Relaxed surfaces of Mo2Ir3B5 (Imm2)

Miller indices refer to the conventional cell with roughly a = 2.9 Å, b = 15.8 Å, c = 4.7 Å. A slab's termination, or an adsorbate's site, needn't be the most stable one. Unless it was free, the lattice is the bulk crystal's, which may come from another functional.

A (101) slab (20 B, 12 Ir and 8 Mo atoms), relaxed in r2SCAN with the first 20 atoms held:
40
Lattice="5.5138 0 0 -2.7569 7.823 0 0 0 23.6667" pbc="T T F"
B 3.225 3.296 6.266
B 0.468 4.527 6.266
Ir 3.973 1.412 6.718
Mo 1.283 2.326 6.679
Mo -1.474 5.497 6.679
Ir 1.216 6.411 6.718
B -0.694 3.432 6.839
B 2.063 4.391 6.839
B 2.388 0 6.903
Ir 0.486 0 7.754
B 1.712 3.463 8.485
B -1.045 4.36 8.485
Ir 2.496 1.472 8.985
Mo -0.257 2.371 8.988
Mo 2.5 5.452 8.988
Ir -0.261 6.351 8.985
B 3.292 3.445 9.474
B 0.535 4.378 9.474
B 1.105 0 9.824
Ir 4.493 0 10.211
B 0.168 3.474 10.975
B 2.925 4.349 10.975
Ir 0.963 1.494 11.417
Ir -1.794 6.329 11.417
Mo 3.69 2.361 11.464
Mo 0.933 5.462 11.464
B 1.738 3.462 11.967
B -1.019 4.361 11.967
B 5.097 0 12.26
Ir 2.945 0 12.559
B 4.165 3.465 13.61
B 1.408 4.358 13.61
Mo 2.231 2.32 13.832
Mo -0.525 5.503 13.832
Ir 4.909 1.417 13.861
Ir 2.152 6.406 13.861
B 0.242 3.297 14.208
B 2.999 4.526 14.208
B 3.514 0 14.744
Ir 1.528 0 14.826

A (101) slab (20 B, 12 Ir and 8 Mo atoms), relaxed in r2SCAN with the first 20 atoms held:
40
Lattice="5.5138 0 0 -2.7569 7.823 0 0 0 23.6667" pbc="T T F"
Ir 1.563 0 6.335
B 3.547 0 6.415
B 0.279 3.3 6.974
B 3.036 4.523 6.974
Ir 4.944 1.421 7.296
Mo 2.268 2.322 7.343
Mo -0.489 5.501 7.343
Ir 2.187 6.402 7.296
B 4.202 3.468 7.582
B 1.445 4.355 7.582
Ir 2.978 0 8.6
B 5.111 0 8.885
B 1.784 3.445 9.235
B -0.973 4.378 9.235
Ir 0.988 1.472 9.723
Mo 3.748 2.371 9.721
Mo 0.991 5.452 9.721
Ir -1.769 6.351 9.723
B 0.193 3.459 10.211
B 2.95 4.364 10.211
Ir 4.497 0 10.958
B 1.144 0 11.349
B 3.332 3.457 11.695
B 0.575 4.366 11.695
Ir 2.536 1.49 12.155
Mo -0.184 2.361 12.198
Mo 2.573 5.462 12.198
Ir -0.221 6.333 12.155
B 1.762 3.473 12.686
B -0.995 4.35 12.686
Ir 0.535 0 13.408
B 2.434 0 14.263
B -0.642 3.429 14.333
B 2.115 4.394 14.333
Ir 4.018 1.41 14.438
Ir 1.261 6.413 14.438
Mo 1.337 2.329 14.488
Mo -1.42 5.494 14.488
B 3.278 3.296 14.902
B 0.521 4.527 14.902

A (101) slab with CO2H added as an adsorbate (40 B, 1 C, 1 H, 24 Ir, 16 Mo and 2 O atoms), relaxed in r2SCAN with the first 40 atoms held:
84
Lattice="2.7569 7.823 0 -11.0277 0 0 0 0 23.6667" pbc="T T F"
Ir -9.465 0 6.335
Ir -3.951 0 6.335
B -7.48 0 6.415
B -1.966 0 6.415
B -5.235 3.3 6.974
B 0.279 3.3 6.974
B -7.992 4.523 6.974
B -2.478 4.523 6.974
Ir -6.084 1.421 7.296
Ir -0.57 1.421 7.296
Mo -8.76 2.322 7.343
Mo -3.246 2.322 7.343
Mo -6.003 5.501 7.343
Mo -0.489 5.501 7.343
Ir -3.327 6.402 7.296
Ir 2.187 6.402 7.296
B -6.826 3.468 7.582
B -1.312 3.468 7.582
B -4.069 4.355 7.582
B 1.445 4.355 7.582
Ir -8.05 0 8.6
Ir -2.536 0 8.6
B -5.917 0 8.885
B -0.403 0 8.885
B -9.244 3.445 9.235
B -3.73 3.445 9.235
B -6.487 4.378 9.235
B -0.973 4.378 9.235
Ir -10.04 1.472 9.723
Ir -4.526 1.472 9.723
Mo -7.279 2.371 9.721
Mo -1.766 2.371 9.721
Mo -4.522 5.452 9.721
Mo 0.991 5.452 9.721
Ir -7.283 6.351 9.723
Ir -1.769 6.351 9.723
B -5.321 3.459 10.211
B 0.193 3.459 10.211
B -8.078 4.364 10.211
B -2.564 4.364 10.211
Ir -3.767 7.816 10.96
Ir 1.746 7.821 10.957
B -1.603 7.818 11.334
B -7.127 7.81 11.351
B -7.694 3.456 11.697
B -2.182 3.453 11.697
B -4.937 4.367 11.698
B 0.576 4.367 11.696
Ir -0.231 6.325 12.15
Ir -8.489 1.483 12.156
Ir -2.978 1.479 12.153
Mo -5.7 2.357 12.197
Mo -0.186 2.365 12.198
Mo -8.447 5.465 12.2
Mo -2.947 5.464 12.204
Ir -5.717 6.334 12.17
B -9.263 3.472 12.684
B -3.752 3.468 12.682
B -0.996 4.348 12.685
B -6.503 4.353 12.687
Ir -7.727 7.821 13.408
Ir -2.214 7.814 13.389
B -3.051 0.002 14.208
B -5.795 7.795 14.184
B -6.164 3.42 14.332
B -0.647 3.448 14.335
B -8.911 4.39 14.324
B -3.403 4.358 14.295
Ir -7.003 1.417 14.438
Ir -1.486 1.411 14.431
Ir 1.272 6.409 14.438
Mo -9.702 2.334 14.483
Mo -4.178 2.313 14.483
Mo -6.939 5.477 14.507
Mo -1.441 5.51 14.558
Ir -4.214 6.402 14.576
B -7.755 3.293 14.906
B -2.237 3.278 14.906
B -4.996 4.484 14.905
B 0.522 4.54 14.898
C -3.237 6.538 16.335
O -2.132 5.974 16.543
H -4.533 7.64 17.091
O -3.707 7.224 17.375

A (101) slab with CO2H added as an adsorbate (40 B, 1 C, 1 H, 24 Ir, 16 Mo and 2 O atoms), relaxed in r2SCAN with the first 40 atoms held:
84
Lattice="2.7569 7.823 0 -11.0277 0 0 0 0 23.6667" pbc="T T F"
B -7.802 3.296 6.266
B -2.289 3.296 6.266
B -5.046 4.527 6.266
B 0.468 4.527 6.266
Ir -7.055 1.412 6.718
Ir -1.541 1.412 6.718
Mo -9.744 2.326 6.679
Mo -4.231 2.326 6.679
Mo -6.987 5.497 6.679
Mo -1.474 5.497 6.679
Ir -4.298 6.411 6.718
Ir 1.216 6.411 6.718
B -6.208 3.432 6.839
B -0.694 3.432 6.839
B -8.965 4.391 6.839
B -3.451 4.391 6.839
B -8.64 0 6.903
B -3.126 0 6.903
Ir -10.541 0 7.754
Ir -5.028 0 7.754
B -9.316 3.463 8.485
B -3.802 3.463 8.485
B -6.559 4.36 8.485
B -1.045 4.36 8.485
Ir -8.532 1.472 8.985
Ir -3.018 1.472 8.985
Mo -5.771 2.371 8.988
Mo -0.257 2.371 8.988
Mo -8.528 5.452 8.988
Mo -3.014 5.452 8.988
Ir -5.775 6.351 8.985
Ir -0.261 6.351 8.985
B -7.735 3.445 9.474
B -2.221 3.445 9.474
B -4.978 4.378 9.474
B 0.535 4.378 9.474
B -9.922 0 9.824
B -4.409 0 9.824
Ir -6.535 0 10.211
Ir -1.021 0 10.211
B -5.353 3.48 10.974
B 0.177 3.47 10.978
B -8.106 4.348 10.978
B -2.588 4.348 10.974
Ir -10.068 1.487 11.425
Ir -4.555 1.5 11.414
Ir -7.304 6.326 11.408
Ir -1.792 6.328 11.415
Mo -7.334 2.366 11.463
Mo -1.818 2.36 11.459
Mo -4.579 5.464 11.462
Mo 0.946 5.458 11.471
B -9.278 3.449 12.006
B -3.775 3.462 11.964
B -6.539 4.362 11.974
B -1.015 4.36 11.962
B -5.927 0.006 12.256
B 2.347 7.8 12.262
Ir -8.082 0.018 12.563
Ir -2.567 0.005 12.552
B -6.899 3.513 13.583
B -1.347 3.469 13.596
B -4.103 4.352 13.607
B 1.462 4.377 13.585
Mo -3.276 2.321 13.825
Mo -6.025 5.524 13.799
Mo -0.514 5.504 13.82
Ir -3.358 6.403 13.846
Ir -6.116 1.421 13.85
Ir -0.581 1.425 13.851
Mo -8.796 2.304 13.901
Ir 2.145 6.43 13.879
B 0.251 3.322 14.147
B -5.287 3.294 14.177
B -2.511 4.526 14.203
B -8.028 4.513 14.522
B -4.744 7.8 14.743
B 0.765 7.818 14.742
Ir -3.982 0.002 14.821
Ir -6.741 7.776 14.837
C -8.204 3.978 15.993
O -8.573 2.783 16.061
H -7.786 5.542 16.904
O -8.026 4.627 17.128

A (101) slab with CO2H added as an adsorbate (40 B, 1 C, 1 H, 24 Ir, 16 Mo and 2 O atoms), relaxed in r2SCAN with the first 40 atoms held:
84
Lattice="2.7569 7.823 0 -11.0277 0 0 0 0 23.6667" pbc="T T F"
Ir -9.465 0 6.335
Ir -3.951 0 6.335
B -7.48 0 6.415
B -1.966 0 6.415
B -5.235 3.3 6.974
B 0.279 3.3 6.974
B -7.992 4.523 6.974
B -2.478 4.523 6.974
Ir -6.084 1.421 7.296
Ir -0.57 1.421 7.296
Mo -8.76 2.322 7.343
Mo -3.246 2.322 7.343
Mo -6.003 5.501 7.343
Mo -0.489 5.501 7.343
Ir -3.327 6.402 7.296
Ir 2.187 6.402 7.296
B -6.826 3.468 7.582
B -1.312 3.468 7.582
B -4.069 4.355 7.582
B 1.445 4.355 7.582
Ir -8.05 0 8.6
Ir -2.536 0 8.6
B -5.917 0 8.885
B -0.403 0 8.885
B -9.244 3.445 9.235
B -3.73 3.445 9.235
B -6.487 4.378 9.235
B -0.973 4.378 9.235
Ir -10.04 1.472 9.723
Ir -4.526 1.472 9.723
Mo -7.279 2.371 9.721
Mo -1.766 2.371 9.721
Mo -4.522 5.452 9.721
Mo 0.991 5.452 9.721
Ir -7.283 6.351 9.723
Ir -1.769 6.351 9.723
B -5.321 3.459 10.211
B 0.193 3.459 10.211
B -8.078 4.364 10.211
B -2.564 4.364 10.211
Ir -3.767 7.82 10.957
Ir 1.74 7.822 10.959
B -9.885 0.002 11.345
B -4.365 0 11.345
B -7.708 3.458 11.698
B -2.174 3.459 11.694
B -4.94 4.369 11.695
B 0.578 4.365 11.7
Ir -8.5 1.49 12.144
Ir -2.982 1.493 12.149
Mo -5.703 2.361 12.193
Mo -0.178 2.363 12.213
Mo -8.469 5.46 12.205
Mo -2.938 5.459 12.197
Ir -5.739 6.34 12.153
Ir -0.22 6.333 12.151
B -9.276 3.469 12.718
B -3.753 3.475 12.68
B -0.987 4.347 12.699
B -6.513 4.353 12.678
Ir -10.497 0.005 13.407
Ir -4.984 0.003 13.405
B -8.584 0 14.244
B -6.155 3.434 14.326
B -0.613 3.464 14.299
B -8.97 4.396 14.346
B -3.397 4.392 14.324
B -0.338 7.822 14.275
Ir -7.001 1.416 14.429
Ir -1.511 1.4 14.418
Ir -4.252 6.41 14.433
Ir 1.249 6.415 14.426
Mo -9.691 2.289 14.547
Mo -4.178 2.33 14.485
Mo -6.943 5.492 14.481
Mo -1.422 5.501 14.471
B -7.754 3.31 14.857
B -2.222 3.292 14.872
B -4.991 4.527 14.899
B 0.515 4.49 15.222
O -9.992 2.228 16.679
O 0.489 4.392 16.734
C 0.707 3.256 17.29
H 0.59 3.232 18.375

A (101) slab with CO2H added as an adsorbate (40 B, 1 C, 1 H, 24 Ir, 16 Mo and 2 O atoms), relaxed in r2SCAN with the first 40 atoms held:
84
Lattice="2.7569 7.823 0 -11.0277 0 0 0 0 23.6667" pbc="T T F"
B -7.802 3.296 6.266
B -2.289 3.296 6.266
B -5.046 4.527 6.266
B 0.468 4.527 6.266
Ir -7.055 1.412 6.718
Ir -1.541 1.412 6.718
Mo -9.744 2.326 6.679
Mo -4.231 2.326 6.679
Mo -6.987 5.497 6.679
Mo -1.474 5.497 6.679
Ir -4.298 6.411 6.718
Ir 1.216 6.411 6.718
B -6.208 3.432 6.839
B -0.694 3.432 6.839
B -8.965 4.391 6.839
B -3.451 4.391 6.839
B -8.64 0 6.903
B -3.126 0 6.903
Ir -10.541 0 7.754
Ir -5.028 0 7.754
B -9.316 3.463 8.485
B -3.802 3.463 8.485
B -6.559 4.36 8.485
B -1.045 4.36 8.485
Ir -8.532 1.472 8.985
Ir -3.018 1.472 8.985
Mo -5.771 2.371 8.988
Mo -0.257 2.371 8.988
Mo -8.528 5.452 8.988
Mo -3.014 5.452 8.988
Ir -5.775 6.351 8.985
Ir -0.261 6.351 8.985
B -7.735 3.445 9.474
B -2.221 3.445 9.474
B -4.978 4.378 9.474
B 0.535 4.378 9.474
B -9.922 0 9.824
B -4.409 0 9.824
Ir -6.535 0 10.211
Ir -1.021 0 10.211
B -5.353 3.48 10.977
B 0.172 3.473 10.976
B -2.587 4.345 10.975
B -8.101 4.353 10.976
Ir -10.066 1.49 11.419
Ir -4.557 1.495 11.417
Ir -7.304 6.327 11.415
Ir -1.794 6.324 11.413
Mo -7.339 2.365 11.464
Mo -1.822 2.359 11.458
Mo -4.566 5.459 11.463
Mo 0.943 5.462 11.467
B -9.287 3.468 11.981
B -3.773 3.46 11.965
B -6.532 4.373 11.997
B -1.015 4.36 11.967
B -3.171 7.808 12.255
B 2.349 7.802 12.262
Ir -5.322 7.796 12.561
Ir 0.191 7.822 12.552
B -6.896 3.477 13.57
B -1.344 3.469 13.605
B -4.101 4.356 13.603
B 1.452 4.351 13.607
Ir -6.119 1.409 13.844
Ir -0.601 1.417 13.848
Mo -8.806 2.277 13.804
Mo -3.271 2.317 13.824
Mo -0.507 5.498 13.828
Mo -6.052 5.485 13.879
Ir -3.353 6.405 13.861
Ir 2.161 6.405 13.865
B -5.273 3.265 14.138
B 0.253 3.298 14.178
B -2.513 4.525 14.21
B -8.053 4.438 14.498
B -7.499 0.017 14.746
B 0.77 7.789 14.739
Ir -9.498 0.023 14.827
Ir -3.976 0.003 14.822
O -8.042 4.182 15.98
O -6.011 5.11 16.061
C -6.973 4.539 16.6
H -6.957 4.327 17.671

A (101) slab (15 B, 9 Ir and 6 Mo atoms), relaxed in r2SCAN with the first 10 atoms held:
30
Lattice="5.5138 0 0 -2.7569 7.823 0 0 0 21.2088" pbc="T T F"
B 1.701 3.459 9.748
B -1.055 4.364 9.748
Ir 2.496 1.472 10.235
Mo -0.257 2.371 10.238
Mo 2.5 5.452 10.238
Ir -0.261 6.351 10.235
B 3.292 3.445 10.724
B 0.535 4.378 10.724
B 1.105 0 11.074
Ir 4.493 0 11.461
B 3.25 3.302 7.511
B 0.493 4.521 7.511
Mo 1.317 2.325 7.921
Mo -1.44 5.498 7.921
Ir 3.996 1.424 7.973
Ir 1.239 6.399 7.973
B -0.674 3.436 8.112
B 2.083 4.387 8.112
B 2.417 0 8.189
Ir 0.495 0 9.025
B 0.19 3.463 12.378
B 2.947 4.36 12.378
Mo 3.757 2.325 12.633
Mo 1 5.498 12.633
Ir 0.949 1.427 12.68
Ir -1.808 6.396 12.68
B 1.779 3.312 13.001
B -0.978 4.511 13.001
B 5.083 0 13.595
Ir 3.089 0 13.697

A (101) slab (15 B, 9 Ir and 6 Mo atoms), relaxed in r2SCAN with the first 16 atoms held:
30
Lattice="5.5138 0 0 -2.7569 7.823 0 0 0 21.2088" pbc="T T F"
B 3.25 3.302 6.261
B 0.493 4.521 6.261
Ir 3.996 1.424 6.723
Mo 1.317 2.325 6.671
Mo -1.44 5.498 6.671
Ir 1.239 6.399 6.723
B 2.417 0 6.939
B -0.674 3.436 6.862
B 2.083 4.387 6.862
Ir 0.495 0 7.775
B 1.701 3.459 8.498
B -1.055 4.364 8.498
Ir 2.496 1.472 8.985
Mo -0.257 2.371 8.988
Mo 2.5 5.452 8.988
Ir -0.261 6.351 8.985
B 3.271 3.459 9.499
B 0.515 4.364 9.499
B 1.123 0 9.818
Ir 4.455 0 10.113
B 0.173 3.464 11.138
B 2.93 4.359 11.138
Ir 0.921 1.422 11.408
Mo 3.744 2.32 11.376
Mo 0.987 5.503 11.376
Ir -1.836 6.401 11.408
B 1.763 3.305 11.753
B -0.993 4.518 11.753
B 5.047 0 12.292
Ir 3.063 0 12.399

A (101) slab (15 B, 9 Ir and 6 Mo atoms), relaxed in r2SCAN with the first 14 atoms held:
30
Lattice="5.5138 0 0 -2.7569 7.823 0 0 0 21.2088" pbc="T T F"
Ir 3.089 0 6.261
B 5.083 0 6.364
B 1.779 3.312 6.958
B -0.978 4.511 6.958
Ir 0.949 1.427 7.278
Mo 3.757 2.325 7.326
Mo 1 5.498 7.326
Ir -1.808 6.396 7.278
B 0.19 3.463 7.58
B 2.947 4.36 7.58
Ir 4.493 0 8.498
B 1.105 0 8.885
B 3.292 3.445 9.235
B 0.535 4.378 9.235
Ir 2.514 1.485 9.704
Mo -0.242 2.35 9.702
Mo 2.515 5.473 9.702
Ir -0.243 6.338 9.704
B 1.729 3.474 10.208
B -1.028 4.349 10.208
Ir 0.517 0 10.927
B 2.429 0 11.782
B -0.655 3.43 11.842
B 2.102 4.393 11.842
Ir 4.011 1.42 11.977
Mo 1.337 2.329 12.026
Mo -1.42 5.494 12.026
Ir 1.254 6.403 11.977
B 3.268 3.304 12.438
B 0.511 4.519 12.438

A (101) slab with C added as an adsorbate (15 B, 1 C, 9 Ir and 6 Mo atoms), relaxed in r2SCAN with the first 16 atoms held:
31
Lattice="5.5138 0 0 -2.7569 7.823 0 0 0 21.2088" pbc="T T F"
B 3.25 3.302 6.261
B 0.493 4.521 6.261
Ir 3.996 1.424 6.723
Mo 1.317 2.325 6.671
Mo -1.44 5.498 6.671
Ir 1.239 6.399 6.723
B 2.417 0 6.939
B -0.674 3.436 6.862
B 2.083 4.387 6.862
Ir 0.495 0 7.775
B 1.701 3.459 8.498
B -1.055 4.364 8.498
Ir 2.496 1.472 8.985
Mo -0.257 2.371 8.988
Mo 2.5 5.452 8.988
Ir -0.261 6.351 8.985
B 3.276 3.454 9.527
B 0.508 4.363 9.495
B -1.644 7.802 9.826
Ir 4.43 0.039 10.131
B 0.169 3.471 11.105
B 2.971 4.353 11.134
Ir 0.946 1.447 11.408
Mo 1.009 5.472 11.356
Ir -1.956 6.411 11.411
Mo 3.766 2.328 11.452
B 1.775 3.311 11.748
B -0.973 4.493 12.095
B 4.976 0.11 12.264
Ir 0.23 7.695 12.42
C -0.515 5.778 12.781

A (101) slab with C added as an adsorbate (15 B, 1 C, 9 Ir and 6 Mo atoms), relaxed in r2SCAN with the first 16 atoms held:
31
Lattice="5.5138 0 0 -2.7569 7.823 0 0 0 21.2088" pbc="T T F"
B 3.25 3.302 6.261
B 0.493 4.521 6.261
Ir 3.996 1.424 6.723
Mo 1.317 2.325 6.671
Mo -1.44 5.498 6.671
Ir 1.239 6.399 6.723
B 2.417 0 6.939
B -0.674 3.436 6.862
B 2.083 4.387 6.862
Ir 0.495 0 7.775
B 1.701 3.459 8.498
B -1.055 4.364 8.498
Ir 2.496 1.472 8.985
Mo -0.257 2.371 8.988
Mo 2.5 5.452 8.988
Ir -0.261 6.351 8.985
B 3.281 3.454 9.491
B 0.524 4.369 9.491
B 1.067 0 9.782
Ir 4.464 0 10.161
B 0.211 3.446 11.114
B 2.968 4.377 11.115
Ir 1.003 1.431 11.402
Mo 3.76 2.32 11.378
Mo 1.003 5.503 11.378
Ir -1.754 6.391 11.402
B 1.801 3.336 11.741
B -0.955 4.487 11.741
Ir 3.034 0 12.504
B 2.324 7.821 12.748
C 1.056 0.001 12.985

A (101) slab with CH3 added as an adsorbate (15 B, 1 C, 3 H, 9 Ir and 6 Mo atoms), relaxed in r2SCAN with the first 14 atoms held:
34
Lattice="5.5138 0 0 -2.7569 7.823 0 0 0 21.2088" pbc="T T F"
Ir 3.089 0 6.261
B 5.083 0 6.364
B 1.779 3.312 6.958
B -0.978 4.511 6.958
Ir 0.949 1.427 7.278
Mo 3.757 2.325 7.326
Mo 1 5.498 7.326
Ir -1.808 6.396 7.278
B 0.19 3.463 7.58
B 2.947 4.36 7.58
Ir 4.493 0 8.498
B 1.105 0 8.885
B 3.292 3.445 9.235
B 0.535 4.378 9.235
Ir 2.505 1.475 9.686
Mo -0.242 2.348 9.709
Mo 2.506 5.474 9.713
Ir -0.241 6.346 9.709
B 1.727 3.461 10.216
B -1.023 4.353 10.203
Ir 0.515 0.002 10.937
B 2.427 0.001 11.791
B -0.63 3.466 11.764
B 2.058 4.403 11.79
Ir 4.009 1.42 11.954
Mo -1.421 5.485 12.013
Ir 1.249 6.388 11.995
Mo 1.317 2.343 12.062
B 3.281 3.317 12.359
B 0.523 4.395 12.758
H 1.089 2.642 14.198
C 0.742 3.724 14.208
H -0.179 3.656 14.789
H 1.519 4.225 14.786

A (101) slab with CH3 added as an adsorbate (15 B, 1 C, 3 H, 9 Ir and 6 Mo atoms), relaxed in r2SCAN with the first 16 atoms held:
34
Lattice="5.5138 0 0 -2.7569 7.823 0 0 0 21.2088" pbc="T T F"
B 3.25 3.302 6.261
B 0.493 4.521 6.261
Ir 3.996 1.424 6.723
Mo 1.317 2.325 6.671
Mo -1.44 5.498 6.671
Ir 1.239 6.399 6.723
B 2.417 0 6.939
B -0.674 3.436 6.862
B 2.083 4.387 6.862
Ir 0.495 0 7.775
B 1.701 3.459 8.498
B -1.055 4.364 8.498
Ir 2.496 1.472 8.985
Mo -0.257 2.371 8.988
Mo 2.5 5.452 8.988
Ir -0.261 6.351 8.985
B 3.266 3.457 9.5
B 0.516 4.373 9.517
B 1.133 0.027 9.829
Ir 1.7 7.806 10.12
B 0.211 3.449 11.09
B 2.902 4.311 11.08
Ir 0.901 1.429 11.425
Mo 3.75 2.305 11.351
Mo 1.005 5.476 11.412
Ir -1.813 6.396 11.389
B -1.004 4.504 11.672
B 1.737 3.417 12.077
B 5.056 0.003 12.288
Ir 3.058 0.034 12.401
C 1.531 4.08 13.529
H 1.164 5.154 13.541
H 0.769 3.559 14.109
H 2.464 4.153 14.091

A (101) slab (15 B, 9 Ir and 6 Mo atoms), relaxed in HSE06+D4 with the first 16 atoms held:
30
Lattice="5.5138 0 0 -2.7569 7.823 0 0 0 21.2088" pbc="T T F"
B 3.25 3.302 6.261
B 0.493 4.521 6.261
Ir 3.996 1.424 6.723
Mo 1.317 2.325 6.671
Mo -1.44 5.498 6.671
Ir 1.239 6.399 6.723
B 2.417 0 6.939
B -0.674 3.436 6.862
B 2.083 4.387 6.862
Ir 0.495 0 7.775
B 1.701 3.459 8.498
B -1.055 4.364 8.498
Ir 2.496 1.472 8.985
Mo -0.257 2.371 8.988
Mo 2.5 5.452 8.988
Ir -0.261 6.351 8.985
B 3.273 3.461 9.476
B 0.516 4.362 9.476
B 1.122 0 9.786
Ir 4.451 0 10.068
B 0.17 3.467 11.088
B 2.927 4.356 11.088
Ir 0.912 1.424 11.345
Mo 3.745 2.32 11.318
Mo 0.988 5.503 11.318
Ir -1.845 6.399 11.345
B 1.763 3.294 11.674
B -0.994 4.529 11.674
B 5.035 0 12.213
Ir 3.054 0 12.311

A (101) slab with C added as an adsorbate (15 B, 1 C, 9 Ir and 6 Mo atoms), relaxed in HSE06+D4 with the first 16 atoms held:
31
Lattice="5.5138 0 0 -2.7569 7.823 0 0 0 21.2088" pbc="T T F"
B 3.25 3.302 6.261
B 0.493 4.521 6.261
Ir 3.996 1.424 6.723
Mo 1.317 2.325 6.671
Mo -1.44 5.498 6.671
Ir 1.239 6.399 6.723
B 2.417 0 6.939
B -0.674 3.436 6.862
B 2.083 4.387 6.862
Ir 0.495 0 7.775
B 1.701 3.459 8.498
B -1.055 4.364 8.498
Ir 2.496 1.472 8.985
Mo -0.257 2.371 8.988
Mo 2.5 5.452 8.988
Ir -0.261 6.351 8.985
B 3.279 3.453 9.503
B 0.511 4.363 9.468
B -1.641 7.805 9.798
Ir 4.428 0.037 10.087
B 0.166 3.476 11.051
B 2.974 4.352 11.086
Ir 0.933 1.456 11.348
Mo 1.012 5.475 11.299
Ir -1.961 6.408 11.349
Mo 3.77 2.323 11.388
B 1.775 3.305 11.673
B -0.966 4.509 12.028
B 4.972 0.097 12.192
Ir 0.222 7.699 12.33
C -0.505 5.787 12.696

A (101) slab with CH3 added as an adsorbate (15 B, 1 C, 3 H, 9 Ir and 6 Mo atoms), relaxed in HSE06+D4 with the first 16 atoms held:
34
Lattice="5.5138 0 0 -2.7569 7.823 0 0 0 21.2088" pbc="T T F"
B 3.25 3.302 6.261
B 0.493 4.521 6.261
Ir 3.996 1.424 6.723
Mo 1.317 2.325 6.671
Mo -1.44 5.498 6.671
Ir 1.239 6.399 6.723
B 2.417 0 6.939
B -0.674 3.436 6.862
B 2.083 4.387 6.862
Ir 0.495 0 7.775
B 1.701 3.459 8.498
B -1.055 4.364 8.498
Ir 2.496 1.472 8.985
Mo -0.257 2.371 8.988
Mo 2.5 5.452 8.988
Ir -0.261 6.351 8.985
B 3.268 3.457 9.473
B 0.518 4.377 9.49
B 1.141 0.024 9.8
Ir 1.702 7.804 10.08
B 0.211 3.454 11.041
B 2.898 4.304 11.031
Mo 3.751 2.301 11.293
Ir -1.82 6.385 11.329
Ir 0.888 1.442 11.36
Mo 1.015 5.475 11.358
B -1.001 4.516 11.602
B 1.735 3.414 12.019
B 5.048 0.006 12.21
Ir 3.055 0.035 12.319
C 1.517 4.107 13.446
H 1.148 5.188 13.433
H 0.749 3.607 14.035
H 2.442 4.202 14.015

A (010) slab (20 B, 12 Ir and 8 Mo atoms), relaxed in r2SCAN:
40
Lattice="2.8839 0 0 0 9.3991 0 0 0 30.226" pbc="T T F"
Ir 0 2.285 7.434
B 1.442 3.723 7.617
Ir 0 4.767 8.797
Ir 0 9.355 8.842
Mo 1.442 7.143 9.617
Mo 1.442 2.335 9.699
B 0 0.941 10.727
B 0 3.767 10.732
B 0 5.691 10.737
B 0 8.464 10.771
B 1.442 6.139 11.634
B 1.442 1.43 11.674
B 1.442 3.295 11.68
B 1.442 7.992 11.673
Mo 0 4.737 12.715
Mo 0 9.398 12.751
Ir 1.442 2.357 13.644
Ir 1.442 7.057 13.641
B 0 1.609 15.113
Ir 1.442 4.7 15.113
B 0 6.298 15.113
Ir 1.442 9.39 15.113
Ir 1.442 2.357 16.582
Ir 1.442 7.057 16.585
Mo 0 4.737 17.511
Mo 0 9.398 17.475
B 1.442 3.295 18.546
B 1.442 1.43 18.552
B 1.442 6.139 18.592
B 1.442 7.992 18.553
B 0 0.941 19.499
B 0 3.767 19.494
B 0 5.691 19.489
B 0 8.464 19.455
Mo 1.442 2.335 20.527
Mo 1.442 7.143 20.609
Ir 0 4.767 21.429
Ir 0 9.355 21.384
B 1.442 3.723 22.609
Ir 0 2.285 22.792

A (010) slab (10 B, 6 Ir and 4 Mo atoms), relaxed in r2SCAN with the first 7 atoms held:
20
Lattice="2.8839 0 0 0 4.6995 0 0 0 28.7542" pbc="T T F"
Ir 1.442 2.348 12.169
B 0 1.602 13.641
Ir 1.442 4.691 13.641
Ir 1.442 2.348 15.113
Mo 0 0.003 16.013
B 1.442 1.416 17.1
B 1.442 3.283 17.086
Ir 0 4.699 7.477
Mo 1.442 2.357 8.167
B 0 0.973 9.274
B 0 3.731 9.282
B 1.442 1.428 10.187
B 1.442 3.276 10.199
Mo 0 0.004 11.271
B 0 0.939 18.02
B 0 3.763 18.001
Mo 1.442 2.35 19.097
Ir 0 0.001 20.02
B 1.442 3.761 21.273
Ir 0 2.336 21.399

A (101) slab (25 B, 15 Ir and 10 Mo atoms), relaxed in r2SCAN with the first 18 atoms held:
50
Lattice="5.5138 0 0 -2.7569 7.823 0 0 0 26.1247" pbc="T T F"
B 1.105 0 11.074
Ir 4.493 0 11.461
B 0.193 3.459 12.206
B 2.95 4.364 12.206
Ir 0.988 1.472 12.693
Mo 3.748 2.371 12.696
Mo 0.991 5.452 12.696
Ir -1.769 6.351 12.693
B 1.784 3.445 13.182
B -0.973 4.378 13.182
B 5.111 0 13.532
Ir 2.984 0 13.919
B 4.199 3.459 14.664
B 1.442 4.364 14.664
Ir 4.993 1.472 15.151
Mo 2.24 2.371 15.154
Mo -0.517 5.452 15.154
Ir 2.236 6.351 15.151
B 3.251 3.295 7.514
B 0.494 4.529 7.514
Mo 1.316 2.327 7.93
Mo -1.441 5.496 7.93
Ir 3.99 1.408 7.977
Ir 1.233 6.415 7.977
B -0.668 3.427 8.082
B 2.089 4.396 8.082
B 2.403 0 8.16
Ir 0.501 0 9.019
B 1.731 3.469 9.731
B -1.026 4.354 9.731
Mo -0.219 2.361 10.234
Mo 2.538 5.462 10.234
Ir 2.506 1.483 10.261
Ir -0.251 6.34 10.261
B 3.306 3.45 10.718
B 0.549 4.373 10.718
B 0.265 3.449 15.667
B 3.022 4.374 15.667
B 3.597 0 15.978
Ir 1.465 0 16.265
B 2.692 3.466 17.305
B -0.065 4.357 17.305
Mo 0.759 2.321 17.543
Mo 3.515 5.502 17.543
Ir 3.433 1.419 17.577
Ir 0.676 6.404 17.577
B 4.283 3.297 17.914
B 1.526 4.526 17.914
Ir 0.052 0 18.539
B 2.037 0 18.459
